Relaxed structures: R3m BaTiO3(11-20) on P21/c LaTaO4(100)

2 cells of BaTiO3(11-20) on 1 of LaTaO4(100), with [1-102] along [010]; the film is strained by −1.8% and −2.6% in the plane and +1.5% along its normal. The learned potential PET-MAD placed the film on the substrate, for up to three pairs of terminations. DFT then relaxed up to 6 Å on each side of the interface, with the rest of the substrate held and the rest of the film rigid, and the same atoms of each slab alone.

The strained slab of R3m BaTiO3(11-20) alone (14 Ba, 42 O and 14 Ti atoms), relaxed in r2SCAN+rVV10:
70
Lattice="5.5612 0 0 0 7.7989 0 0 0 33.6" pbc="T T F"
O 2.147 0.856 7.016
O 2.148 4.755 7.016
Ba 3.509 2.804 8.079
Ba 3.509 6.704 8.078
O 0.565 2.805 8.17
O 0.566 6.705 8.17
Ti 0.938 0.855 8.27
Ti 0.938 4.754 8.27
O 4.781 0.857 9.597
O 4.78 4.756 9.597
O 2.062 0.856 9.689
O 2.062 4.755 9.69
Ti 3.601 0.848 11.051
Ba 0.735 2.801 11.087
O 3.467 2.808 11.053
Ti 3.601 4.748 11.051
Ba 0.735 6.7 11.087
O 3.467 6.708 11.053
O 2.071 0.86 12.53
O 4.867 0.859 12.458
O 2.071 4.76 12.53
O 4.867 4.759 12.458
Ti 0.793 0.814 13.925
O 0.706 2.825 13.934
Ba 3.526 2.793 13.928
Ti 0.793 4.713 13.925
O 0.706 6.724 13.934
Ba 3.526 6.692 13.928
O 2.072 0.872 15.354
O 4.851 0.871 15.383
O 2.072 4.771 15.354
O 4.851 4.77 15.383
Ti 3.574 0.814 16.793
Ba 0.746 2.793 16.796
O 3.486 2.825 16.802
Ti 3.574 4.713 16.793
Ba 0.746 6.692 16.796
O 3.486 6.724 16.802
O 4.853 0.872 18.223
O 4.853 4.771 18.223
O 2.071 0.871 18.252
O 2.071 4.77 18.252
Ti 0.793 0.814 19.661
O 0.706 2.825 19.67
Ba 3.526 2.793 19.663
Ti 0.793 4.713 19.661
O 0.706 6.724 19.67
Ba 3.526 6.692 19.663
O 2.072 0.872 21.09
O 4.851 0.871 21.119
O 2.072 4.771 21.09
O 4.851 4.77 21.119
Ti 3.605 0.833 22.549
Ba 0.743 2.801 22.499
O 3.47 2.826 22.544
Ti 3.605 4.733 22.549
Ba 0.743 6.7 22.499
O 3.47 6.725 22.544
O 2.071 0.866 23.917
O 2.071 4.765 23.917
O 4.785 0.868 23.998
O 4.785 4.768 23.998
Ti 0.942 0.861 25.326
Ti 0.942 4.761 25.326
O 0.563 2.817 25.438
O 0.563 6.717 25.438
Ba 3.517 2.812 25.533
Ba 3.517 6.711 25.533
O 2.139 0.864 26.594
O 2.139 4.763 26.594
